Relaxed point defects in Ga3AlN4 (Pm)

Each is one defect in a periodic cell, named by the atoms that it adds and removes. Nearby atoms may have rearranged, and its site needn't be the most stable one. Unless it was free, the lattice is the bulk crystal's, which may come from another functional.

Mn in place of one Al atom (Al7Ga24MnN32, charge +4), loosely relaxed in r2SCAN:
64
Lattice="-5.1353 6.3268 -5.4771 -5.1353 -6.3268 -5.4771 -5.1427 6.3268 5.4768" pbc="T T T"
N -8.266 1.582 -8.415
N -8.332 -1.582 -8.267
Ga -10.372 1.582 -8.25
Ga -7.678 -0.08 -7.274
Ga -12.843 3.17 -7.31
N -10.88 3.164 -7.314
Ga -7.679 3.245 -7.274
Ga -5.232 -3.173 -5.474
Ga -10.27 0.021 -5.481
N -8.311 0.006 -5.46
Ga -5.128 0.005 -5.462
Ga -10.27 3.143 -5.481
N -8.311 3.157 -5.46
Ga -5.128 3.158 -5.462
Ga -10.255 6.233 -5.526
N -8.333 6.33 -5.437
N -5.855 -4.745 -4.579
Al -7.716 -1.576 -4.572
N -5.813 -1.579 -4.581
N -10.962 1.582 -4.578
Al -7.701 1.582 -4.594
N -5.813 1.582 -4.578
N -10.959 4.742 -4.572
Al -7.715 4.74 -4.573
N -5.813 4.742 -4.58
Al -12.828 4.696 -4.542
N -8.318 -1.57 -2.776
Ga -5.141 -1.587 -2.765
N -3.197 -1.58 -2.79
Ga -10.286 1.582 -2.768
N -8.337 1.582 -2.802
Ga -5.116 1.581 -2.771
N -3.177 1.581 -2.799
Ga -10.261 4.737 -2.754
N -8.318 4.733 -2.777
Ga -5.141 4.752 -2.764
N -8.345 7.908 -2.794
Ga -10.254 7.909 -2.655
Ga -7.685 0.02 -1.913
Ga -7.686 3.143 -1.913
N -5.762 0.01 -1.832
Ga -2.569 0.019 -1.832
Ga -2.57 3.144 -1.832
N -10.889 3.164 -1.833
N -5.763 3.154 -1.833
N -10.903 6.324 -1.84
Ga -7.708 6.32 -1.833
N -5.744 6.327 -1.836
N -10.903 9.494 -1.839
Ga -0.094 0.01 0.004
N -3.198 3.161 0.041
Ga -5.12 3.257 -0.048
N -8.315 6.311 0.022
N -8.315 9.505 0.023
N -8.278 0.112 0.092
N -8.278 3.048 0.095
Mn -7.734 1.58 0.898
N -6.024 1.582 0.902
Al -2.612 1.582 0.903
N -5.824 4.749 0.905
Al -7.694 4.793 0.936
Al -7.714 7.908 0.89
Ga -5.126 4.753 2.723
N -5.752 6.327 3.645

Mn in place of one Al atom (Al7Ga24MnN32, charge +2, atomic moments summing to 1.9 μB), relaxed in r2SCAN:
64
Lattice="-5.1353 6.3268 -5.4771 -5.1353 -6.3268 -5.4771 -5.1427 6.3268 5.4768" pbc="T T T"
N -8.326 -1.587 -8.266
N -8.295 1.582 -8.338
Ga -10.324 1.582 -8.245
Ga -7.686 -0.051 -7.297
N -10.888 3.161 -7.315
Ga -7.685 3.215 -7.297
Ga -5.192 -3.17 -5.475
Ga -10.277 0.012 -5.48
N -8.312 0.005 -5.46
Ga -5.135 0.001 -5.471
Ga -10.277 3.152 -5.48
N -8.311 3.158 -5.46
Ga -5.135 3.163 -5.471
Ga -10.279 6.28 -5.502
N -8.331 6.332 -5.435
N -13.431 6.389 -5.414
N -5.84 -4.745 -4.577
Al -7.717 -1.579 -4.577
N -5.819 -1.584 -4.58
N -10.964 1.582 -4.58
Al -7.707 1.581 -4.592
N -5.818 1.582 -4.58
N -10.956 4.739 -4.574
Al -7.717 4.742 -4.578
N -5.819 4.748 -4.58
Al -12.831 4.716 -4.548
N -8.32 -1.569 -2.781
Ga -5.14 -1.583 -2.763
N -3.19 -1.576 -2.789
Ga -10.286 1.582 -2.768
N -8.333 1.582 -2.803
Ga -5.125 1.582 -2.77
N -3.181 1.582 -2.795
Ga -10.269 4.739 -2.756
N -8.32 4.733 -2.782
Ga -5.141 4.748 -2.763
N -8.344 7.908 -2.796
Ga -10.28 7.908 -2.708
Ga -7.689 0.019 -1.882
Ga -7.69 3.145 -1.882
N -5.759 0.004 -1.838
Ga -2.576 0.012 -1.831
N -10.896 3.162 -1.831
N -5.76 3.16 -1.838
Ga -2.576 3.151 -1.831
N -10.898 6.321 -1.835
Ga -7.711 6.323 -1.835
N -5.753 6.33 -1.838
N -10.898 9.496 -1.835
Ga -7.711 9.494 -1.835
Ga -0.056 0.007 0.002
Ga -5.144 3.21 -0.025
N -3.196 3.158 0.042
N -8.315 6.313 0.027
N -8.314 9.504 0.026
N -8.297 3.102 0.063
Mn -7.731 1.582 0.903
N -5.922 1.581 0.903
Al -2.598 1.582 0.903
Al -7.695 4.774 0.929
N -5.82 4.751 0.903
Al -7.716 7.909 0.895
Ga -5.133 4.753 2.721
N -5.76 6.329 3.647

Mn in place of one Al atom (Al7Ga24MnN32, atomic moments summing to 3.7 μB), relaxed in r2SCAN:
64
Lattice="-5.1353 6.3268 -5.4771 -5.1353 -6.3268 -5.4771 -5.1427 6.3268 5.4768" pbc="T T T"
N -8.321 -1.59 -8.265
Ga -10.311 1.582 -8.222
N -8.389 1.582 -8.21
Ga -7.7 -3.165 -7.307
Ga -7.723 -0.004 -7.31
N -10.914 3.172 -7.306
Ga -7.722 3.168 -7.309
Ga -5.139 -3.153 -5.47
Ga -10.276 0.006 -5.478
Ga -5.145 0.007 -5.481
Ga -10.276 3.158 -5.478
Ga -5.145 3.157 -5.48
N -13.451 6.232 -5.457
Ga -5.139 6.316 -5.47
N -8.314 0 -5.436
N -8.314 3.164 -5.436
N -8.3 6.323 -5.445
N -5.818 -4.745 -4.58
Al -7.714 -1.58 -4.578
N -5.827 -1.574 -4.579
N -10.96 1.582 -4.572
Al -7.716 1.582 -4.572
N -5.828 1.582 -4.575
Al -12.845 4.706 -4.569
N -10.957 4.738 -4.578
Al -7.714 4.744 -4.577
N -5.827 4.738 -4.578
N -8.331 -1.585 -2.796
Ga -5.139 -1.585 -2.766
N -3.186 -1.573 -2.788
Ga -10.269 1.582 -2.756
N -8.318 1.581 -2.778
Ga -5.133 1.582 -2.762
N -3.18 1.581 -2.787
Ga -10.279 4.746 -2.761
N -8.331 4.748 -2.795
Ga -5.139 4.749 -2.766
Ga -10.293 7.909 -2.776
N -8.334 7.909 -2.803
Ga -7.699 -0.012 -1.837
N -5.754 -0.004 -1.844
Ga -2.565 0.002 -1.83
N -10.892 3.164 -1.831
Ga -7.699 3.174 -1.837
N -5.753 3.168 -1.844
N -10.91 6.331 -1.842
Ga -7.727 6.327 -1.831
N -5.779 6.318 -1.829
N -10.91 9.486 -1.842
Ga -7.727 9.49 -1.83
Ga -5.127 -0.022 -0.019
Ga -5.127 3.186 -0.019
N -3.165 3.168 0.032
N -8.316 3.258 0.02
N -8.324 6.346 0.034
N -8.324 9.471 0.034
N -5.771 1.582 0.839
Mn -7.731 1.582 0.869
Al -2.58 1.582 0.893
Al -7.709 4.784 0.909
N -5.821 4.753 0.899
Al -7.717 7.909 0.903
Ga -5.143 4.745 2.716
N -5.756 6.327 3.646

Mn in place of one Al atom (Al7Ga24MnN32, charge -2, atomic moments summing to 3.9 μB), relaxed in r2SCAN:
64
Lattice="-5.1353 6.3268 -5.4771 -5.1353 -6.3268 -5.4771 -5.1427 6.3268 5.4768" pbc="T T T"
N -8.323 -1.58 -8.275
Ga -10.281 1.582 -8.226
N -8.37 1.582 -8.13
Ga -7.71 0.002 -7.298
N -10.906 3.174 -7.301
Ga -7.71 3.162 -7.298
Ga -5.137 -0.001 -5.471
Ga -10.275 3.166 -5.476
Ga -5.137 3.164 -5.471
N -13.512 6.184 -5.524
N -8.289 6.32 -5.454
N -8.316 -0.008 -5.415
N -8.317 3.171 -5.416
N -5.821 -4.745 -4.584
Al -7.712 -1.586 -4.578
N -5.835 -1.573 -4.575
N -10.964 1.582 -4.583
Al -7.719 1.582 -4.573
N -5.833 1.582 -4.58
Al -12.859 4.733 -4.586
N -10.968 4.746 -4.584
Al -7.712 4.749 -4.578
N -5.835 4.736 -4.575
N -8.334 -1.603 -2.815
Ga -5.14 -1.584 -2.762
N -3.188 -1.583 -2.798
Ga -10.276 1.582 -2.762
N -8.326 1.582 -2.794
Ga -5.152 1.582 -2.756
N -3.197 1.582 -2.795
Ga -5.14 4.748 -2.762
Ga -10.281 4.751 -2.765
N -8.333 4.766 -2.815
Ga -10.256 7.909 -2.753
N -8.299 7.908 -2.784
N -10.911 3.164 -1.85
Ga -7.721 -0.018 -1.841
N -5.764 -0.003 -1.833
Ga -2.574 -0.002 -1.845
Ga -7.72 3.181 -1.841
N -5.763 3.168 -1.834
Ga -2.573 3.166 -1.844
N -10.898 6.327 -1.825
Ga -7.714 6.325 -1.826
N -5.771 6.317 -1.824
N -10.898 9.49 -1.825
Ga -7.714 9.492 -1.826
Ga -5.124 -0.003 -0.003
Ga -0.011 -0.013 -0.012
Ga -10.288 3.176 -0.012
Ga -5.124 3.166 -0.002
N -3.153 3.17 0.023
N -8.376 3.306 -0.047
Ga -5.14 6.325 0.001
N -8.319 6.351 0.045
N -8.32 9.466 0.045
Mn -7.707 1.581 0.875
N -5.664 1.582 0.901
Al -2.581 1.581 0.897
N -5.832 4.745 0.893
Al -7.724 4.758 0.891
Al -7.715 7.909 0.906
Ga -5.146 4.74 2.712
N -5.776 6.327 3.627

Mn in place of one Al atom (Al7Ga24MnN32, charge -1, atomic moments summing to 4.6 μB), relaxed in r2SCAN:
64
Lattice="-5.1353 6.3268 -5.4771 -5.1353 -6.3268 -5.4771 -5.1427 6.3268 5.4768" pbc="T T T"
N -8.323 -1.58 -8.271
Ga -10.283 1.582 -8.226
N -8.374 1.582 -8.124
Ga -7.714 0.003 -7.297
N -10.908 3.174 -7.303
Ga -7.714 3.16 -7.297
Ga -5.137 -0.001 -5.471
Ga -10.274 3.166 -5.476
Ga -5.138 3.164 -5.471
N -13.51 6.183 -5.529
N -8.289 6.32 -5.459
N -8.315 -0.009 -5.419
N -8.315 3.172 -5.419
N -5.821 -4.745 -4.581
Al -7.713 -1.587 -4.579
N -5.832 -1.574 -4.572
N -10.96 1.582 -4.579
Al -7.72 1.582 -4.575
N -5.83 1.582 -4.576
Al -12.86 4.733 -4.588
N -10.965 4.745 -4.582
N -5.832 4.737 -4.572
Al -7.713 4.751 -4.579
N -8.334 -1.604 -2.812
Ga -5.14 -1.585 -2.762
N -3.188 -1.583 -2.795
Ga -10.274 1.582 -2.761
N -8.324 1.582 -2.791
Ga -5.15 1.582 -2.756
N -3.196 1.582 -2.793
Ga -5.14 4.749 -2.762
Ga -10.281 4.751 -2.765
N -8.334 4.767 -2.812
Ga -10.258 7.909 -2.756
N -8.301 7.908 -2.78
N -10.911 3.164 -1.852
Ga -7.721 -0.019 -1.841
N -5.762 -0.004 -1.836
Ga -2.575 -0.002 -1.844
Ga -7.721 3.182 -1.841
N -5.761 3.168 -1.836
Ga -2.575 3.165 -1.844
N -10.899 6.327 -1.826
Ga -7.717 6.324 -1.824
N -5.772 6.317 -1.825
N -10.899 9.49 -1.827
Ga -7.717 9.493 -1.824
N -8.374 3.307 -0.052
Ga -5.125 -0.002 -0.002
Ga -10.285 3.175 -0.012
Ga -5.124 3.166 -0.002
N -3.152 3.17 0.019
Ga -5.139 6.325 0.001
N -8.319 6.351 0.041
N -8.319 9.466 0.041
Mn -7.713 1.582 0.879
N -5.661 1.582 0.901
Al -2.584 1.582 0.897
N -5.83 4.746 0.895
Al -7.725 4.758 0.889
Al -7.715 7.909 0.905
Ga -5.146 4.739 2.712
N -5.776 6.327 3.625
Ga -5.15 6.315 5.465

Mn in place of one Al atom (Al7Ga24MnN32, charge +1, atomic moments summing to 2.9 μB), relaxed in r2SCAN:
64
Lattice="-5.1353 6.3268 -5.4771 -5.1353 -6.3268 -5.4771 -5.1427 6.3268 5.4768" pbc="T T T"
N -8.323 -1.595 -8.266
N -8.309 1.581 -8.296
Ga -10.307 1.582 -8.246
Ga -7.695 -0.034 -7.312
N -10.891 3.162 -7.315
Ga -7.695 3.198 -7.312
Ga -5.159 -3.152 -5.474
Ga -10.274 0.011 -5.48
N -8.31 0.005 -5.457
Ga -5.136 0.006 -5.474
Ga -10.274 3.153 -5.48
N -8.31 3.158 -5.457
Ga -5.136 3.158 -5.474
Ga -10.289 6.294 -5.488
Ga -5.159 6.315 -5.474
N -13.443 6.271 -5.431
N -8.328 6.332 -5.435
N -5.821 -4.745 -4.586
Al -7.718 -1.579 -4.58
N -5.826 -1.575 -4.578
N -10.958 1.582 -4.574
Al -7.71 1.582 -4.581
N -5.822 1.582 -4.575
Al -12.84 4.699 -4.563
N -10.956 4.731 -4.574
Al -7.718 4.742 -4.58
N -5.827 4.738 -4.577
N -8.323 -1.577 -2.789
Ga -5.139 -1.58 -2.764
N -3.187 -1.569 -2.79
Ga -10.279 1.582 -2.759
N -8.325 1.582 -2.787
Ga -5.13 1.582 -2.762
N -3.181 1.582 -2.791
Ga -10.272 4.739 -2.758
N -8.323 4.74 -2.789
Ga -5.139 4.744 -2.764
N -8.339 7.908 -2.804
Ga -10.286 7.909 -2.734
Ga -7.698 -0.001 -1.853
Ga -7.698 3.164 -1.854
N -5.759 0 -1.835
Ga -2.575 0.009 -1.827
N -10.897 3.163 -1.829
N -5.759 3.163 -1.835
Ga -2.575 3.154 -1.826
N -10.898 6.323 -1.837
Ga -7.715 6.328 -1.835
N -5.756 6.329 -1.838
N -10.898 9.495 -1.837
Ga -7.715 9.489 -1.835
N -8.305 3.217 0.046
Ga -5.153 3.197 -0.011
N -3.192 3.159 0.042
N -8.316 6.339 0.027
N -8.316 9.477 0.027
Mn -7.755 1.581 0.873
N -5.885 1.583 0.891
Al -2.584 1.582 0.897
Al -7.704 4.79 0.914
N -5.821 4.76 0.903
Al -7.714 7.909 0.899
Ga -5.136 4.752 2.719
N -5.762 6.328 3.649

Mn in place of one Al atom (Al7Ga24MnN32, charge +3, atomic moments summing to 1.1 μB), loosely relaxed in r2SCAN:
64
Lattice="-5.1353 6.3268 -5.4771 -5.1353 -6.3268 -5.4771 -5.1427 6.3268 5.4768" pbc="T T T"
N -8.324 -1.585 -8.266
Ga -10.321 1.584 -8.257
N -8.305 1.581 -8.337
Ga -7.686 -0.052 -7.292
N -10.893 3.159 -7.311
Ga -7.687 3.215 -7.291
Ga -5.193 -3.175 -5.479
Ga -10.267 0.016 -5.484
N -8.311 0.004 -5.458
Ga -10.267 3.152 -5.484
N -8.31 3.158 -5.459
Ga -10.273 6.28 -5.507
N -8.333 6.33 -5.437
N -13.434 6.386 -5.414
N -5.853 -4.745 -4.577
Al -7.719 -1.581 -4.572
N -5.819 -1.587 -4.579
N -10.959 1.581 -4.577
Al -7.705 1.581 -4.591
N -5.816 1.581 -4.58
Al -12.834 4.717 -4.551
N -10.954 4.738 -4.575
Al -7.718 4.743 -4.572
N -5.818 4.75 -4.58
N -8.319 -1.568 -2.778
Ga -5.13 -1.588 -2.773
N -3.189 -1.578 -2.788
Ga -10.278 1.584 -2.767
N -8.327 1.581 -2.802
Ga -5.115 1.583 -2.777
N -3.181 1.582 -2.795
Ga -10.262 4.741 -2.758
N -8.319 4.73 -2.779
Ga -5.129 4.756 -2.775
N -8.348 7.908 -2.79
Ga -10.279 7.91 -2.709
Ga -7.693 0.018 -1.881
Ga -7.694 3.145 -1.879
N -5.761 0.001 -1.837
Ga -2.581 0.012 -1.83
Ga -2.58 3.148 -1.831
N -10.897 3.163 -1.831
N -5.762 3.162 -1.837
N -10.899 6.321 -1.835
Ga -7.72 6.321 -1.829
N -5.757 6.329 -1.834
N -10.899 9.497 -1.835
Ga -7.72 9.494 -1.829
Ga -0.054 0.015 -0.002
Ga -5.137 3.215 -0.031
N -3.199 3.159 0.04
Ga -10.271 6.325 0.001
N -8.315 6.312 0.029
Ga -10.271 9.494 0.001
N -8.315 9.503 0.029
N -8.298 3.101 0.064
Mn -7.733 1.579 0.907
N -5.93 1.582 0.904
Al -2.61 1.58 0.908
Al -7.701 4.77 0.927
N -5.821 4.752 0.904
Al -7.719 7.907 0.895
Ga -5.127 4.753 2.721
N -5.763 6.329 3.647
